Relaxed surfaces of ScNi3Ga2 (C2/m)

Miller indices refer to the conventional cell with roughly a = 13.0 Å, b = 4.1 Å, c = 7.0 Å, beta = 121.3°. A slab's termination, or an adsorbate's site, needn't be the most stable one. Unless it was free, the lattice is the bulk crystal's, which may come from another functional.

A (311) slab (20 Ga, 30 Ni and 10 Sc atoms), relaxed in r2SCAN with the first 16 atoms held:
60
Lattice="8.1417 0 0 0.1602 8.9513 0 0 0 25.0256" pbc="T T F"
Ga 5.985 0.355 10.698
Ni 8.14 4.582 10.975
Ni 1.922 2.457 11.851
Ga 4.077 6.684 12.127
Ni 6.007 2.078 12.315
Sc 0.146 0.302 12.419
Ga 4.026 3.459 12.429
Ni 1.989 4.905 12.513
Ni 6.06 4.905 12.513
Sc 3.672 0.557 12.607
Ga 8.095 6.351 12.597
Ni 6.113 7.733 12.71
Ga 8.043 3.126 12.898
Ni 2.056 7.353 13.175
Ni 3.98 5.229 14.051
Ga 5.975 0.504 14.327
Ga 8.086 0.818 7.771
Sc 4.158 3.597 7.997
Ga 8.176 6.735 8.011
Ga 3.993 0.654 8.107
Ga 4.079 6.759 8.148
Sc 8.005 3.725 8.165
Ni 6.069 5.464 8.239
Ni 2.08 5.493 8.26
Ni 2.072 8.196 8.259
Ni 1.972 1.955 8.387
Ni 6.159 8.159 8.352
Ni 6.077 1.738 8.673
Ni 8.188 8.55 9.785
Ga 2.071 3.799 9.944
Ni 4.129 8.149 10.148
Ga 6.019 3.621 10.238
Ni 4.097 5.152 10.163
Ga 2.002 0.616 10.313
Ni 4.033 2.095 10.294
Ni 8.045 2.11 10.342
Sc 6.402 6.537 10.355
Sc 1.801 6.697 10.427
Sc 2.178 3.113 14.598
Ga 1.816 0.243 14.713
Sc 5.718 3.273 14.671
Ni 4.075 7.7 14.683
Ni 8.087 7.716 14.731
Ga 6.101 6.19 14.788
Ni 7.992 1.661 14.877
Ni 8.023 4.659 14.863
Ga 1.907 6.012 15.082
Ni 3.932 1.261 15.24
Ni 6.043 8.072 16.353
Ni 2.006 7.855 16.639
Ni 5.961 1.652 16.673
Ni 1.907 1.615 16.767
Ni 1.899 4.317 16.766
Ni 6.052 4.346 16.786
Ga 7.967 0.205 16.918
Ga 8.041 3.051 16.878
Sc 4.115 6.085 16.86
Ga 3.944 3.075 17.014
Sc 7.963 6.214 17.028
Ga 3.874 0.041 17.254

A (31-3) slab (24 Ga, 36 Ni and 12 Sc atoms), relaxed in r2SCAN:
72
Lattice="8.9527 0 0 2.1323 8.8017 0 0 0 25.6214" pbc="T T F"
Sc 7.112 2.034 7.527
Ga 1.043 2.326 7.55
Ga 10.112 6.273 7.575
Ni 2.507 0.529 7.727
Ga 4.123 2.373 7.67
Ga 7.092 6.233 7.685
Ni 2.477 4.248 7.849
Ni 8.661 8.093 7.832
Ni 8.912 0.049 7.895
Ni 5.676 4.25 7.925
Ni 8.699 4.324 7.862
Sc 4.006 6.647 7.963
Sc 6.494 8.678 9.378
Ni 8.866 2.099 9.698
Ni 5.607 2.322 9.727
Ga 4.061 4.286 9.715
Ni 1.791 7.224 9.713
Ga 1.449 0.072 9.791
Ga 7.209 0.385 9.805
Ni 2.783 2.164 9.807
Ga 7.292 4.057 9.758
Ni 5.8 5.988 9.784
Ni 8.265 6.65 9.857
Sc 1.177 4.527 10.049
Sc 3.642 6.523 11.504
Ga 1.26 2.156 11.748
Ni 8.889 0.046 11.766
Ni 2.755 0.209 11.802
Ga 4.469 1.853 11.758
Ni 3.041 3.782 11.844
Ni 5.473 4.458 11.784
Ni 7.904 5.125 11.785
Ga 9.692 6.742 11.848
Ga 6.476 7.063 11.801
Ni 8.176 8.709 11.781
Sc 7.309 2.363 12.065
Sc 9.776 4.362 13.557
Ni 9.18 1.6 13.836
Ni 2.659 2.268 13.837
Ni 5.09 2.943 13.778
Ni 5.377 6.516 13.819
Ni 2.088 6.818 13.84
Ga 3.788 8.464 13.82
Ga 9.524 8.785 13.773
Ga 6.871 4.569 13.874
Ga 3.663 4.872 13.863
Ni 8.195 6.679 13.856
Sc 4.49 0.202 14.117
Sc 6.954 2.198 15.572
Ni 8.819 0.075 15.765
Ni 2.332 0.737 15.837
Ni 5.348 4.561 15.815
Ga 9.875 6.34 15.817
Ga 6.683 6.654 15.831
Ga 4.071 2.439 15.906
Ga 0.84 2.668 15.863
Ni 2.525 4.403 15.895
Ni 8.218 4.626 15.924
Ni 8.473 8.303 15.908
Sc 3.77 6.849 16.244
Sc 4.126 0.078 17.658
Ni 2.455 2.475 17.696
Ni 8.172 6.676 17.727
Ni 8.385 2.401 17.759
Ni 5.655 2.477 17.772
Ni 10.556 7.434 17.79
Ga 1.04 0.492 17.936
Ni 5.625 6.196 17.894
Ga 6.972 0.452 18.047
Ga 4.008 4.352 17.952
Ga 7.088 4.399 18.071
Sc 9.973 4.691 18.094

A (40-1) slab (32 Ga, 48 Ni and 16 Sc atoms), relaxed in r2SCAN:
96
Lattice="8.1872 0 0 2.0468 12.0515 0 0 0 27.9014" pbc="T T F"
Ni 8.187 0.401 7.877
Ga 2.074 1.693 8.039
Ga 6.117 1.701 8.041
Ni 8.19 2.864 8.341
Sc 2.038 4.666 8.251
Sc 6.151 4.674 8.259
Ni 4.095 2.888 8.47
Ga 2.044 7.531 8.759
Ga 6.144 7.539 8.79
Ni 4.095 11.416 8.796
Ni 8.186 11.419 8.799
Ga 2.046 10.195 8.959
Ni 4.095 6.343 9.115
Ga 6.141 10.211 9.075
Ni 8.188 6.336 9.165
Ni 4.098 8.868 9.261
Ni 8.184 8.871 9.274
Sc 4.099 0.906 9.955
Sc 8.181 1.031 10.123
Ga 8.19 4.198 10.245
Ni 2.077 2.956 10.308
Ni 6.111 2.963 10.328
Ga 4.092 4.288 10.293
Ni 2.047 5.86 10.718
Ni 6.141 5.855 10.731
Ni 2.05 8.684 10.981
Ni 6.137 8.651 11.06
Ga 4.08 7.493 11.302
Ga 8.2 7.508 11.322
Sc 4.091 10.542 11.282
Sc 8.188 10.545 11.292
Ga 2.06 1.293 12.129
Ga 6.128 1.301 12.157
Ni 8.187 5.355 12.249
Ni 4.095 2.718 12.338
Ni 4.094 5.382 12.315
Ni 8.184 2.714 12.384
Ni 4.093 0.107 12.502
Ga 2.046 4.116 12.539
Ni 8.187 0.107 12.563
Ga 6.141 4.126 12.568
Ga 2.049 9.903 13.225
Sc 2.032 6.925 13.257
Sc 6.156 6.945 13.256
Ga 6.136 9.935 13.256
Ni 4.098 8.759 13.569
Ni 8.182 8.785 13.612
Ni 4.103 11.62 13.948
Ni 8.177 11.617 13.954
Ni 2.052 2.401 14.29
Ni 6.136 2.426 14.333
Ga 4.098 1.251 14.645
Sc 4.078 4.24 14.645
Sc 8.202 4.261 14.645
Ga 8.185 1.283 14.676
Ga 4.093 7.059 15.333
Ni 2.047 11.079 15.339
Ga 8.188 7.069 15.363
Ni 6.141 11.079 15.399
Ni 2.05 8.472 15.517
Ni 6.14 5.804 15.586
Ni 6.139 8.467 15.564
Ni 2.047 5.831 15.652
Ga 4.106 9.885 15.744
Ga 8.174 9.893 15.772
Sc 2.046 0.64 16.609
Sc 6.143 0.644 16.619
Ga 2.034 3.677 16.579
Ga 6.154 3.693 16.6
Ni 4.097 2.534 16.842
Ni 8.184 2.502 16.92
Ni 4.093 5.33 17.171
Ni 8.187 5.326 17.183
Ga 6.142 6.898 17.608
Ni 4.123 8.223 17.573
Ni 8.157 8.229 17.593
Ga 2.044 6.988 17.657
Sc 2.054 10.155 17.779
Sc 6.135 10.28 17.946
Ni 2.051 2.314 18.628
Ni 6.136 2.318 18.641
Ni 2.046 4.85 18.736
Ga 4.093 0.974 18.826
Ni 6.14 4.843 18.786
Ga 8.188 0.991 18.943
Ga 4.09 3.646 19.111
Ga 8.19 3.655 19.142
Ni 4.095 11.818 19.102
Ni 8.186 11.822 19.106
Ni 6.139 8.298 19.431
Sc 4.083 6.511 19.642
Ni 2.044 8.322 19.56
Sc 8.196 6.52 19.65
Ga 4.117 9.485 19.861
Ga 8.16 9.492 19.863
Ni 2.047 10.785 20.025

A (010) slab (20 Ga, 30 Ni and 10 Sc atoms), relaxed in r2SCAN:
60
Lattice="7.0378 0 0 0.2652 11.1318 0 0 0 23.0872" pbc="T T F"
Ga 2.288 4.241 7.262
Ga 5.015 6.891 7.262
Ga 4.684 0.664 7.386
Ga 2.618 10.467 7.386
Ni 2.447 1.817 7.55
Sc 6.763 2.781 7.482
Ni 4.672 4.575 7.515
Ni 2.63 6.557 7.515
Sc 0.54 8.351 7.482
Ni 4.856 9.315 7.55
Ni 0 0 7.633
Ni 0.133 5.566 7.609
Sc 3.865 2.802 9.431
Sc 3.438 8.33 9.431
Ni 3.519 0 9.541
Ni 5.883 1.096 9.512
Ga 1.223 1.321 9.489
Ni 1.251 3.839 9.453
Ga 5.992 4.748 9.514
Ga 1.311 6.384 9.514
Ni 6.051 7.293 9.453
Ga 6.08 9.811 9.489
Ni 1.42 10.036 9.512
Ni 3.651 5.566 9.556
Ni 0 0 11.544
Ga 4.643 0.852 11.544
Ni 2.342 1.659 11.544
Sc 6.774 2.783 11.544
Ga 2.395 4.184 11.544
Ni 4.75 4.552 11.544
Ni 0.133 5.566 11.544
Ni 2.553 6.58 11.544
Ga 4.908 6.948 11.544
Sc 0.529 8.348 11.544
Ni 4.961 9.472 11.544
Ga 2.66 10.279 11.544
Ni 3.519 0 13.547
Ni 3.651 5.566 13.532
Ni 5.883 1.096 13.575
Ga 1.223 1.321 13.598
Ni 1.251 3.839 13.634
Ga 5.992 4.748 13.573
Ga 1.311 6.384 13.573
Ni 6.051 7.293 13.634
Ga 6.08 9.811 13.598
Ni 1.42 10.036 13.575
Sc 3.865 2.802 13.657
Sc 3.438 8.33 13.657
Ni 0 0 15.454
Ni 2.447 1.817 15.538
Ni 0.133 5.566 15.478
Ni 4.856 9.315 15.538
Sc 6.763 2.781 15.605
Ni 4.672 4.575 15.572
Ni 2.63 6.557 15.572
Sc 0.54 8.351 15.605
Ga 4.684 0.664 15.701
Ga 2.618 10.467 15.701
Ga 2.288 4.241 15.825
Ga 5.015 6.891 15.825

A (511) slab (28 Ga, 42 Ni and 14 Sc atoms), relaxed in r2SCAN with the first 30 atoms held:
84
Lattice="8.1417 0 0 2.2185 11.9273 0 0 0 26.8577" pbc="T T F"
Ni 6.007 4.035 11.279
Sc 8.288 2.309 11.708
Ga 8.043 5.173 11.659
Sc 3.672 2.594 11.847
Ga 6.135 11.657 11.896
Ni 5.953 0.868 12.276
Ni 3.98 7.452 12.404
Ga 10.153 11.417 12.419
Ni 4.048 9.98 12.603
Ni 8.118 9.98 12.603
Ni 1.896 0.581 12.803
Ga 6.084 8.544 12.787
Ni 8.065 7.165 12.931
Ga 1.96 8.303 13.31
Sc 2.204 5.439 13.36
Ga 5.975 2.86 13.547
Sc 5.731 5.724 13.498
Ni 8.011 3.998 13.927
Ga 1.851 2.619 14.07
Ni 6.039 10.582 14.055
Ni 3.887 1.182 14.254
Ni 7.958 1.182 14.254
Ga 8.142 11.673 14.439
Ni 3.954 3.71 14.454
Ni 1.982 10.294 14.582
Sc 4.262 8.568 15.011
Ga 4.018 11.432 14.962
Sc 7.789 8.853 15.149
Ga 8.033 5.989 15.199
Ni 1.928 7.127 15.578
Ga 2.068 10.756 8.187
Sc 6.209 7.898 8.44
Ni 4.174 9.655 8.443
Ga 6.192 10.916 8.439
Sc 1.964 7.923 8.485
Ga 2.014 5.094 8.68
Ni 8.162 9.537 8.814
Ga 6.081 5.063 8.987
Ni 8.075 1.2 9.087
Ni 4.046 6.349 9.076
Ga 2.008 2.398 9.323
Ni 4.014 3.767 9.446
Ni 8.156 6.221 9.378
Ga 6.013 2.364 9.512
Ni 8.081 3.72 9.52
Ni 3.989 1.12 9.655
Sc 8.436 11.542 10.131
Sc 3.903 11.525 10.171
Ga 4.082 8.401 10.341
Ni 6.146 9.616 10.56
Ga 8.119 8.217 10.758
Ni 1.945 4.295 10.92
Ni 2.028 9.477 10.931
Ni 1.989 6.834 10.987
Ni 6.087 6.778 10.951
Ga 4.044 5.389 11.244
Ga 3.894 5.763 15.636
Ni 5.867 1.757 15.817
Ni 1.837 4.349 15.921
Ni 5.964 4.345 15.883
Ni 5.997 6.909 15.954
Ga 7.955 2.889 16.201
Ni 1.775 1.497 16.37
Ga 3.821 2.761 16.547
Sc 6.284 11.677 16.584
Sc 9.861 11.747 16.609
Ni 8.022 7.457 17.329
Ga 1.956 8.886 17.282
Ni 3.988 10.155 17.301
Ni 3.927 7.399 17.42
Ni 7.931 4.967 17.462
Ga 5.938 8.793 17.589
Ni 3.889 4.793 17.805
Ga 1.869 6.112 17.863
Ni 8.028 9.942 17.864
Ga 5.919 6.053 18.168
Ni 7.916 1.531 18.319
Sc 5.989 3.202 18.345
Sc 1.713 3.283 18.439
Ni 3.814 1.507 18.508
Ga 1.777 0.279 18.646
Ni 5.996 10.936 18.796
Ni 10.122 10.903 18.768
Ga 5.864 0.294 18.911

A (11-2) slab (32 Ga, 48 Ni and 16 Sc atoms), relaxed in r2SCAN:
96
Lattice="9.0563 0 0 1.3353 13.5927 0 0 0 25.321" pbc="T T F"
Ni 6.087 2.746 7.809
Ga 3.896 3.64 7.797
Ga 4.533 10.405 7.855
Ni 2.475 11.54 8.199
Ga 3.902 13.39 8.218
Ni 1.841 4.775 8.276
Ga 3.33 6.564 8.297
Sc 8.064 4.58 8.406
Sc 8.756 11.378 8.428
Ni 5.466 5.451 8.497
Ni 6.042 12.307 8.453
Ga 6.436 0.474 8.614
Ga 7.086 7.278 8.811
Ni 0.055 0.043 8.894
Ni 0.692 6.82 8.95
Ni 4.173 1.4 9.033
Sc 1.523 2.319 9.079
Sc 2.198 9.069 9.089
Ni 4.863 8.213 9.171
Ni 7.876 2.18 9.435
Ni 8.58 8.978 9.502
Ga 6.458 10.111 9.634
Ga 5.757 3.41 9.926
Ni 3.397 4.052 10.183
Ni 4.073 10.783 10.178
Ga 1.043 4.865 10.434
Ga 1.738 11.66 10.381
Ni 8.798 13.018 10.612
Ni 3.424 13.468 10.611
Ni 8.107 6.176 10.706
Ni 2.757 6.66 10.662
Sc 6.071 12.827 10.853
Sc 5.355 6.059 10.975
Ga 9.131 1.123 11.203
Ga 9.808 7.863 11.242
Ga 3.514 1.821 11.303
Ni 6.344 1.519 11.388
Ni 6.921 8.298 11.377
Ga 4.15 8.613 11.413
Sc 8.507 10.51 11.732
Sc 7.863 3.718 11.842
Ni 2.154 9.856 11.936
Ni 1.533 3.077 11.95
Ni 5.732 10.364 12.024
Ni 5.022 3.554 12.156
Ga 3.059 4.963 12.422
Ga 3.737 11.739 12.358
Ni 1.364 12.468 12.617
Ni 0.701 5.641 12.704
Ga 8.062 13.146 12.899
Ga 7.385 6.37 12.963
Ni 4.764 0.962 13.165
Ni 5.389 7.746 13.297
Ni 8.253 1.44 13.371
Ni 8.968 8.253 13.386
Sc 1.923 0.799 13.479
Sc 2.614 7.599 13.589
Ni 3.442 2.998 13.933
Ga 6.971 9.496 13.908
Ni 4.2 9.811 13.944
Ga 6.272 2.696 14.018
Ga 0.655 3.394 14.118
Ga 1.313 10.246 14.079
Sc 5.766 12.05 14.346
Sc 5.051 5.283 14.468
Ni 3.014 11.933 14.615
Ni 7.698 4.641 14.71
Ni 2.324 5.091 14.709
Ni 8.365 11.449 14.659
Ga 9.383 6.45 14.94
Ga 10.079 13.244 14.887
Ni 6.389 0.464 15.138
Ni 7.048 7.326 15.143
Ga 4.029 1.107 15.395
Ga 4.663 7.998 15.687
Ni 2.541 9.131 15.819
Ni 1.91 2.336 15.886
Sc 8.263 2.197 16.242
Sc 8.923 9.04 16.232
Ni 6.258 9.896 16.15
Ni 5.613 3.116 16.288
Ni 0.674 4.474 16.427
Ni 1.373 11.289 16.371
Ga 4.035 10.831 16.51
Ga 3.35 4.042 16.707
Ni 5.656 12.658 16.824
Ni 5.079 5.802 16.868
Sc 2.365 6.731 16.893
Sc 3.057 13.529 16.915
Ga 7.792 11.546 17.024
Ni 9.28 13.334 17.045
Ga 7.22 4.719 17.103
Ni 8.647 6.569 17.122
Ga 5.89 0.876 17.524
Ni 3.699 1.77 17.512
Ga 6.588 7.704 17.466

A (113) slab (28 Ga, 42 Ni and 14 Sc atoms), relaxed in r2SCAN:
84
Lattice="6.829 0 0 -0.191 14.1532 0 0 0 26.4677" pbc="T T F"
Ga 6.634 1.111 7.626
Ga 3.81 2.241 7.734
Ni 3.754 4.613 7.915
Sc 1.308 3.579 8.094
Ni 0.109 13.034 8.131
Ni 4.632 0.038 8.388
Sc 0.713 10.39 8.567
Ni 4.457 7.033 8.685
Ga 4.974 11.818 8.657
Ni 1.965 1.03 8.755
Ga 2.336 12.843 8.846
Ni 4.971 9.402 8.925
Ga 5.747 4.946 9.019
Ni 5.666 2.606 9.188
Ga 2.401 5.978 9.27
Ni 2.463 8.403 9.279
Sc -0.049 7.424 9.741
Ni 3.165 10.675 9.936
Ni 3.154 3.493 9.983
Sc 6.308 14.019 10.248
Ga 3.898 1.212 10.373
Ni 0.798 4.674 10.494
Ni 3.907 12.968 10.611
Ga 1.014 2.293 10.657
Ni 1.085 11.866 10.748
Ni 4.431 5.795 10.867
Ga 4.256 8.182 10.87
Ga 1.429 9.463 11.169
Sc 5.548 10.705 11.282
Ni 2.011 7.058 11.574
Ni 1.92 14.121 11.647
Sc 5.33 3.355 11.768
Ga 2.699 4.713 12.054
Ni 2.841 2.309 12.252
Ga 6.575 5.887 12.28
Ni 6.411 8.273 12.269
Ga 2.925 11.746 12.351
Ni 0.173 1.19 12.618
Ni 3.436 9.442 12.708
Ga 0.035 12.911 12.75
Sc 4.466 0.193 13.024
Ni 0.885 3.524 13.234
Ni 0.79 10.601 13.234
Sc 4.134 6.855 13.443
Ga 1.544 8.291 13.718
Ni 1.598 5.859 13.85
Ni 4.972 11.759 13.76
Ga 5.483 9.456 14.117
Ga 2.025 1.161 14.188
Ni 5.759 4.74 14.216
Ni 1.998 12.929 14.198
Ga 5.901 2.336 14.414
Sc 3.27 3.694 14.7
Ni 6.488 7.081 14.82
Ni 6.398 14.144 14.894
Sc 2.861 10.496 15.186
Ga 0.151 11.739 15.298
Ni 4.169 1.253 15.601
Ga 4.152 13.019 15.597
Ni 0.495 9.336 15.72
Ga 0.757 4.756 15.811
Ni 4.502 8.234 15.856
Ni 0.972 2.374 15.974
Ga 4.702 5.837 16.095
Sc 2.1 7.183 16.219
Ni 5.446 3.556 16.485
Ni 5.244 10.526 16.532
Sc 1.629 13.778 16.727
Ga 6.199 1.071 17.198
Ni 5.945 12.798 17.189
Ni 2.934 4.443 17.28
Ga 2.853 2.103 17.449
Ni 3.438 11.8 17.543
Ga 6.072 8.359 17.622
Ni 6.635 6.019 17.713
Ni 4.143 0.015 17.783
Ga 3.435 9.383 17.811
Sc 0.867 10.812 17.901
Ni 3.968 7.01 18.08
Ni 1.471 8.168 18.337
Sc 0.462 3.469 18.374
Ni 4.846 2.436 18.553
Ga 4.79 4.808 18.734
Ga 1.966 5.938 18.841

A (51-1) slab (20 Ga, 30 Ni and 10 Sc atoms), relaxed in r2SCAN:
60
Lattice="8.1417 0 0 0.069 9.0561 0 0 0 25.1782" pbc="T T F"
Ga 4.048 6.808 7.397
Ga 8.11 6.544 7.664
Ni 6.091 7.655 8.148
Ni 2.006 7.645 8.151
Ni 1.941 1.365 8.32
Ni 6.056 1.371 8.313
Sc 2.137 4.695 8.318
Sc 5.919 4.679 8.316
Ga 8.076 2.564 8.409
Ni 8.127 8.965 8.44
Ni 4.055 9.008 8.523
Ga 4.001 2.411 8.809
Ni 8.098 4.53 9.79
Ga 2.035 9.004 10.122
Ga 6.072 9.013 10.118
Ni 4.023 4.392 10.167
Sc 4.044 7.052 10.214
Ni 1.996 2.764 10.449
Sc 8.115 7.188 10.36
Ni 8.065 1.25 10.472
Ni 6.01 2.76 10.453
Ni 3.987 1.004 10.905
Ga 1.957 5.176 11.122
Ga 6.1 5.177 11.115
Ga 8.076 3.2 11.857
Ni 2.004 7.39 12.1
Ni 6.086 7.393 12.093
Ga 4.002 2.935 12.21
Sc 1.713 1.054 12.589
Sc 6.268 1.055 12.589
Ni 4.025 5.583 12.589
Ni 8.096 5.583 12.589
Ga 4.049 8.231 12.968
Ni 1.964 3.773 13.085
Ni 6.046 3.775 13.078
Ga 8.116 7.965 13.321
Ga 1.951 5.988 14.063
Ga 6.093 5.989 14.057
Ni 3.995 1.105 14.273
Ni 8.058 0.859 14.707
Ni 2.04 8.405 14.725
Ni 6.054 8.401 14.729
Sc 8.077 3.977 14.818
Sc 4.007 4.113 14.964
Ni 4.027 6.773 15.011
Ga 1.979 2.153 15.06
Ga 6.016 2.161 15.056
Ni 8.094 6.635 15.389
Ga 4.05 8.754 16.369
Ni 3.995 2.157 16.656
Ni 8.065 2.2 16.738
Ga 8.116 8.601 16.77
Ni 1.925 0.738 16.865
Ni 6.041 0.744 16.858
Sc 2.132 6.487 16.862
Sc 5.913 6.47 16.86
Ni 1.96 3.51 17.03
Ni 6.045 3.521 17.027
Ga 8.082 4.622 17.515
Ga 4.002 4.358 17.782

A (51-1) slab (32 Ga, 48 Ni and 16 Sc atoms), relaxed in r2SCAN:
96
Lattice="8.1417 0 0 0.069 9.0561 0 0 0 31.7027" pbc="T T F"
Ga 4.099 6.781 7.442
Ga 8.139 6.488 7.833
Ni 1.989 1.346 8.249
Ni 2.05 7.634 8.213
Ni 6.125 7.635 8.245
Sc 5.925 4.605 8.253
Sc 2.195 4.662 8.34
Ni 6.096 1.305 8.375
Ga 8.117 2.527 8.438
Ni 8.173 8.937 8.484
Ni 4.093 8.995 8.55
Ga 4.035 2.393 8.805
Ni 8.138 4.559 9.727
Ga 2.012 0.04 10.131
Ni 4.074 4.394 10.161
Sc 3.972 7.055 10.242
Ga 6.096 8.981 10.226
Ni 2.015 2.742 10.429
Ni 6.05 2.783 10.418
Ni 8.062 1.224 10.505
Sc 0.103 7.258 10.5
Ni 4.035 1.023 10.912
Ga 6.159 5.348 10.927
Ga 1.977 5.105 11.196
Ga 8.114 3.221 11.799
Ga 3.95 2.958 12.173
Ni 6.095 7.406 12.158
Ni 2.04 7.298 12.279
Sc 1.646 1.034 12.622
Ni 4.04 5.555 12.558
Ni 8.12 5.552 12.642
Sc 6.29 1.18 12.704
Ni 6.02 3.919 12.776
Ga 4.063 8.388 12.874
Ni 1.933 3.677 13.232
Ga 8.111 7.884 13.459
Ga 6.121 5.954 14.057
Ni 3.947 1.309 14.198
Ga 1.958 5.833 14.23
Ni 8.054 0.914 14.713
Sc 7.757 3.682 14.716
Ni 4.024 6.856 14.742
Ni 2.016 8.412 14.718
Ni 6.076 8.362 14.778
Sc 4.216 3.994 14.858
Ga 1.932 2.088 15.219
Ni 8.104 6.231 15.512
Ga 5.923 1.666 15.572
Ga 4.026 8.817 16.131
Ni 1.844 4.252 16.191
Ga 8.017 8.395 16.483
Sc 5.733 6.489 16.844
Ni 3.873 2.121 16.925
Ni 1.825 0.513 16.99
Ni 7.933 2.071 16.985
Ni 5.924 3.627 16.961
Sc 2.191 6.801 16.987
Ni 5.932 0.119 17.505
Ga 7.99 4.65 17.473
Ga 3.828 4.529 17.646
Ga 1.837 2.599 18.244
Ni 8.015 6.806 18.471
Ga 5.886 2.095 18.829
Ni 3.928 6.565 18.927
Sc 3.59 0.247 18.999
Sc 0.092 0.393 19.081
Ni 1.828 4.931 19.061
Ni 5.909 4.928 19.144
Ni 7.908 3.186 19.423
Ni 3.853 3.077 19.545
Ga 5.998 7.525 19.529
Ga 1.835 7.262 19.904
Ga 7.972 5.378 20.507
Ni 5.845 0.404 20.79
Ga 3.789 5.135 20.776
Ni 1.818 0.203 21.198
Sc 1.704 3.225 21.202
Ni 3.898 7.7 21.284
Ni 7.934 7.741 21.274
Ga 3.853 1.502 21.477
Sc 5.976 3.428 21.461
Ni 5.875 6.089 21.541
Ga 7.868 1.387 21.571
Ni 1.811 5.924 21.976
Ga 5.913 8.09 22.898
Ni 1.775 1.546 23.219
Ni 5.855 1.488 23.152
Ni 3.783 0.122 23.328
Ga 1.831 7.956 23.264
Sc 7.753 5.821 23.363
Sc 4.024 5.878 23.449
Ni 7.89 0.081 23.454
Ni 3.823 2.848 23.457
Ni 7.899 2.849 23.489
Ga 1.81 3.995 23.87
Ga 5.849 3.702 24.261

A (40-1) slab (16 Ga, 24 Ni and 8 Sc atoms), relaxed in r2SCAN with the first 18 atoms held:
48
Lattice="4.0936 0 0 2.0468 12.0515 0 0 0 27.5828" pbc="T T F"
Sc 4.094 10.551 11.363
Ga 2.047 1.272 12.124
Ni 4.094 5.286 12.104
Ni 4.094 2.688 12.326
Ni 4.094 0.091 12.547
Ga 2.047 4.105 12.527
Sc 2.047 6.877 13.288
Ga 2.047 9.882 13.267
Ni 4.094 8.759 13.632
Ni 4.094 11.619 13.951
Ni 2.047 2.427 14.269
Ga 4.094 1.304 14.634
Sc 4.094 4.309 14.613
Ga 4.094 7.081 15.374
Ni 2.047 11.095 15.355
Ni 2.047 8.497 15.576
Ni 2.047 5.9 15.797
Ga 4.094 9.914 15.778
Ni 4.094 0.327 7.828
Ga 2.047 1.646 7.907
Sc 2.047 4.661 8.201
Ni 4.094 2.8 8.253
Ga 2.047 7.529 8.799
Ni 4.094 11.388 8.76
Ga 2.047 10.205 9.056
Ni 4.094 6.34 9.163
Ni 4.094 8.868 9.314
Sc 4.094 1.013 10.083
Ga 4.094 4.159 10.122
Ni 2.047 2.923 10.276
Ni 2.047 5.803 10.673
Ni 2.047 8.666 11.045
Ga 4.094 7.492 11.349
Sc 2.047 0.672 16.59
Ga 2.047 3.714 16.564
Ni 4.094 2.573 16.832
Ni 4.094 5.367 17.222
Ni 4.094 8.262 17.591
Ga 2.047 7.032 17.746
Sc 2.047 10.294 17.93
Ni 2.047 2.359 18.607
Ga 4.094 1.038 18.824
Ni 2.047 4.88 18.766
Ni 4.094 11.86 19.021
Ga 4.094 3.676 19.122
Ni 2.047 8.389 19.56
Sc 4.094 6.548 19.689
Ga 4.094 9.554 19.818

A (201) slab (32 Ga, 48 Ni and 16 Sc atoms), relaxed in r2SCAN:
96
Lattice="4.0936 0 0 0 23.6339 0 0 0 28.1595" pbc="T T F"
Ga 0 12.413 7.542
Ga 2.047 0.406 7.678
Ni 2.047 2.827 7.805
Sc 2.047 10.336 8.145
Sc 0 22.085 8.208
Ni 0 1.438 8.284
Ga 0 3.92 8.45
Ni 2.047 12.921 8.602
Ga 2.047 15.452 8.775
Ni 2.047 7.563 8.871
Ni 0 19.236 8.893
Ni 2.047 4.942 9.182
Ga 0 8.689 9.265
Ga 2.047 20.338 9.288
Ni 0 6.247 9.351
Ni 0 16.621 9.374
Ni 2.047 17.911 9.416
Ni 0 11.112 9.662
Ni 2.047 22.69 9.826
Sc 2.047 2.15 10.064
Sc 0 13.969 10.13
Ga 0 0.157 10.512
Ni 2.047 9.363 10.711
Ga 2.047 11.926 10.74
Ni 0 21.086 10.714
Ga 2.047 6.611 10.983
Ga 0 18.399 11.043
Sc 0 4.679 11.389
Sc 2.047 16.476 11.51
Ni 0 7.679 11.551
Ni 2.047 19.397 11.654
Ni 0 2.058 11.955
Ga 0 10.029 11.972
Ga 2.047 21.739 12.026
Ni 2.047 13.885 12.088
Ni 2.047 0.587 12.435
Ni 0 12.435 12.554
Ni 0 22.772 12.717
Ga 2.047 3.054 12.757
Ni 2.047 10.956 12.872
Ga 0 14.886 12.857
Ni 2.047 5.43 13.14
Ni 0 17.269 13.245
Sc 2.047 8.374 13.346
Sc 0 20.164 13.406
Ga 0 6.385 13.856
Ni 0 3.703 14.02
Ga 2.047 18.206 13.994
Ni 2.047 15.521 14.139
Ga 0 1.018 14.166
Ga 2.047 12.839 14.304
Sc 0 10.85 14.814
Sc 2.047 22.694 14.753
Ni 2.047 1.955 14.914
Ni 0 13.794 15.02
Ga 2.047 4.338 15.302
Ni 0 8.268 15.287
Ga 0 16.17 15.402
Ni 2.047 20.086 15.443
Ni 2.047 6.789 15.605
Ni 0 18.637 15.725
Ni 0 5.339 16.071
Ga 0 21.119 16.133
Ga 2.047 9.195 16.187
Ni 2.047 17.166 16.205
Ni 0 23.461 16.506
Sc 0 2.748 16.65
Ni 2.047 11.545 16.609
Sc 2.047 14.545 16.77
Ga 2.047 0.825 17.117
Ga 0 12.613 17.176
Ga 0 7.298 17.42
Ni 0 9.861 17.449
Ni 2.047 21.772 17.446
Ga 2.047 19.067 17.647
Sc 2.047 5.255 18.029
Sc 0 17.074 18.095
Ni 0 20.168 18.333
Ni 2.047 8.112 18.497
Ni 0 1.313 18.743
Ni 2.047 2.603 18.785
Ni 2.047 12.977 18.808
Ga 2.047 10.535 18.894
Ga 0 22.52 18.872
Ni 0 14.282 18.977
Ni 0 11.661 19.288
Ni 2.047 23.622 19.267
Ga 0 3.772 19.385
Ni 0 6.303 19.557
Ga 2.047 15.304 19.709
Ni 2.047 17.786 19.876
Sc 0 8.888 20.015
Sc 2.047 20.773 19.952
Ni 0 16.397 20.354
Ga 0 18.818 20.481
Ga 2.047 6.811 20.618
